Relaxed crystal structures

Cs2Zn3F8 (C2/m), relaxed in HSE06:
{"group": "C2/m", "cell": {"a": 13.924, "b": 6.47, "c": 5.48, "beta": 108.74}, "sites": [["Cs", "4i", 0.2773, 0, 0.8189], ["Zn", "2a", 0, 0, 0], ["Zn", "4h", 0, 0.2583, 0.5], ["F", "4i", 0.0817, 0, 0.3965], ["F", "4i", 0.408, 0, 0.5144], ["F", "8j", 0.0783, 0.2139, 0.8716]]}
